Relaxed structures: I41/amd Mo2N(001) on I4/m Ba2CaWO6(110)

2 cells of Mo2N(001) on 1 of Ba2CaWO6(110), with [1-10] along [1-11]; the film is strained by −1.5% and −1.6% in the plane and +3.6% along its normal. The learned potential PET-MAD placed the film on the substrate, for up to three pairs of terminations. DFT then relaxed up to 6 Å on each side of the interface, with the rest of the substrate held and the rest of the film rigid, and the same atoms of each slab alone.

The interface (10 Ba, 5 Ca, 24 Mo, 12 N, 30 O and 5 W atoms), relaxed in r2SCAN+rVV10:
86
Lattice="5.9258 0 0 -0.0021 5.9258 0 0 0 44.8" pbc="T T F"
O 5.605 5.603 6.657
O 3.056 3.053 7.012
Ba 5.894 3.129 6.991
Ba 3.123 5.892 6.996
O 1.601 1.62 8.82
Ca 0.018 0.018 8.882
O 4.313 1.592 8.94
W 2.959 2.96 8.923
O 1.614 4.333 8.937
O 4.329 4.308 9.079
O 2.876 2.877 10.852
Ba 2.967 0.005 11.055
Ba 0.003 2.966 11.054
O 0.048 0.047 11.207
W 0 0 13.122
O 4.567 1.358 13.122
Ca 2.962 2.963 13.122
O 1.357 4.567 13.122
O 4.566 4.568 13.068
O 1.358 1.358 13.176
O 5.886 5.888 15.042
Ba 2.963 0 15.217
Ba -0.001 2.963 15.217
O 3 3.001 15.391
Ca 0 0 17.311
O 1.604 1.605 17.257
O 4.321 1.605 17.311
W 2.962 2.963 17.311
O 1.603 4.321 17.311
O 4.32 4.321 17.365
O 2.924 2.925 19.232
Ba 2.963 0 19.406
Ba -0.001 2.963 19.406
O 0.038 0.038 19.58
W 0.002 0 21.483
O 4.652 1.436 21.502
Ca 2.962 2.961 21.542
O 1.273 4.487 21.497
O 4.488 4.649 21.451
O 1.438 1.272 21.556
O 5.887 5.889 23.408
Ba 0.003 2.963 23.628
Ba 2.968 5.923 23.629
O 2.979 2.977 23.818
Ca 0.004 0 25.562
O 1.587 1.588 25.69
O 4.349 1.577 25.669
O 1.583 4.349 25.669
O 4.347 4.34 25.705
W 2.968 2.965 25.8
N 2.966 0 27.656
N 0.003 2.963 27.656
Mo 1.523 1.521 27.809
Mo 4.384 1.543 27.754
Mo 1.548 4.381 27.753
Mo 4.405 4.402 27.813
Mo 0.007 0.004 29.536
Mo 2.962 2.958 29.542
Mo 2.962 0 29.743
Mo 0.002 2.957 29.743
N 4.451 1.472 29.899
N 1.473 4.45 29.897
N 2.964 2.958 31.664
N -0.001 5.92 31.655
Mo 1.469 1.473 31.807
Mo 4.447 4.452 31.811
Mo 4.444 1.482 31.978
Mo 1.488 4.437 31.976
Mo 0 2.959 33.69
Mo 2.962 5.922 33.69
Mo 2.977 2.948 33.777
Mo 0.013 5.911 33.777
N 1.481 1.476 33.947
N 4.443 4.439 33.947
N 5.912 2.96 35.796
N 2.948 5.923 35.796
Mo 4.417 1.501 35.935
Mo 1.452 4.464 35.935
Mo 1.496 1.484 36.068
Mo 4.458 4.447 36.068
Mo 5.906 0.017 37.791
Mo 0.082 2.903 37.815
Mo 2.942 2.98 37.791
Mo 3.044 5.866 37.815
N 4.42 1.527 38.135
N 1.456 4.49 38.135

The strained slab of I41/amd Mo2N(001) alone (24 Mo and 12 N atoms), relaxed in r2SCAN+rVV10:
36
Lattice="5.9258 0 0 -0.0021 5.9258 0 0 0 24" pbc="T T F"
N 5.923 2.961 6.661
N 2.959 5.924 6.661
Mo 1.477 1.478 7.042
Mo 4.44 1.482 6.978
Mo 1.476 4.444 6.978
Mo 4.439 4.441 7.042
Mo 2.961 2.961 8.696
Mo 5.923 5.924 8.696
Mo 5.921 2.958 8.853
Mo 2.957 5.92 8.854
N 4.439 1.476 9.014
N 1.475 4.439 9.014
N 2.959 2.955 10.845
N 5.921 5.918 10.844
Mo 1.472 1.48 11.003
Mo 4.434 4.443 11.003
Mo 4.439 1.472 11.156
Mo 1.475 4.435 11.156
Mo 5.918 2.956 12.871
Mo 2.954 5.919 12.871
Mo 2.968 2.945 12.958
Mo 0.004 5.908 12.958
N 1.472 1.473 13.128
N 4.434 4.436 13.128
N 5.904 2.957 14.977
N 2.939 5.92 14.977
Mo 4.408 1.498 15.116
Mo 1.444 4.461 15.116
Mo 1.488 1.481 15.249
Mo 4.449 4.444 15.249
Mo 5.897 0.014 16.972
Mo 0.074 2.899 16.996
Mo 2.934 2.977 16.972
Mo 3.035 5.862 16.996
N 4.411 1.524 17.316
N 1.447 4.486 17.316

The interface (10 Ba, 5 Ca, 24 Mo, 12 N, 30 O and 5 W atoms), relaxed in r2SCAN+rVV10:
86
Lattice="5.9258 0 0 -0.0021 5.9258 0 0 0 44.8" pbc="T T F"
Ca 2.968 2.967 6.522
O 1.331 1.327 6.742
O 4.614 1.333 6.707
O 1.331 4.609 6.711
O 4.609 4.611 6.654
W 5.922 5.922 6.911
Ba 2.964 0.005 8.687
Ba 0.005 2.96 8.685
O 5.886 5.888 8.715
O 3.002 2.999 8.874
O 1.604 1.609 10.774
O 4.319 1.605 10.837
W 2.963 2.965 10.809
O 1.607 4.323 10.833
Ca 0.001 0.001 10.915
O 4.32 4.321 10.89
O 2.924 2.925 12.756
Ba 2.963 0 12.931
Ba -0.001 2.963 12.931
O 0.038 0.038 13.105
W 0 0 15.025
O 4.567 1.358 15.025
Ca 2.962 2.963 15.025
O 1.357 4.567 15.025
O 4.566 4.568 14.971
O 1.358 1.358 15.079
O 5.886 5.888 16.946
Ba 2.963 0 17.12
Ba -0.001 2.963 17.12
O 3 3.001 17.294
Ca 0 0 19.215
O 1.604 1.605 19.161
O 4.321 1.605 19.215
W 2.962 2.963 19.215
O 1.603 4.321 19.215
O 4.32 4.321 19.269
O 2.926 2.926 21.135
Ba 2.965 0 21.279
Ba 0.002 2.964 21.279
O 0.029 0.019 21.488
O 4.562 4.56 23.341
W 0.005 0 23.403
O 1.367 1.363 23.392
O 4.564 1.361 23.381
Ca 2.963 2.96 23.438
O 1.365 4.558 23.385
Ba 5.915 2.966 25.211
Ba 2.964 5.924 25.211
O 5.918 5.907 25.357
O 2.993 2.956 25.736
N 4.467 1.458 27.674
N 1.487 4.437 27.666
Mo 2.98 2.954 27.752
Mo 0.016 5.91 27.859
Mo 0.026 2.936 28.124
Mo 2.989 5.902 28.124
Mo 1.512 1.477 29.677
Mo 4.451 4.418 29.676
Mo 4.474 1.456 29.84
Mo 1.514 4.415 29.835
N 2.993 2.936 29.986
N 0.03 5.899 29.975
N 1.512 1.456 31.804
N 4.476 4.42 31.804
Mo 0.029 2.936 31.975
Mo 2.99 5.897 31.974
Mo 3.002 2.93 32.097
Mo 0.04 5.891 32.099
Mo 4.48 1.45 33.831
Mo 1.516 4.413 33.831
Mo 1.53 1.461 33.919
Mo 4.492 4.424 33.919
N 0.033 2.933 34.089
N 2.995 5.896 34.089
N 4.465 1.449 35.938
N 1.502 4.412 35.938
Mo 2.969 2.908 36.077
Mo 0.005 5.871 36.077
Mo 0.049 2.925 36.209
Mo 3.01 5.888 36.209
Mo 1.495 1.429 37.932
Mo 4.457 4.392 37.932
Mo 4.561 1.506 37.956
Mo 1.597 4.469 37.956
N 2.972 2.882 38.276
N 0.008 5.845 38.276
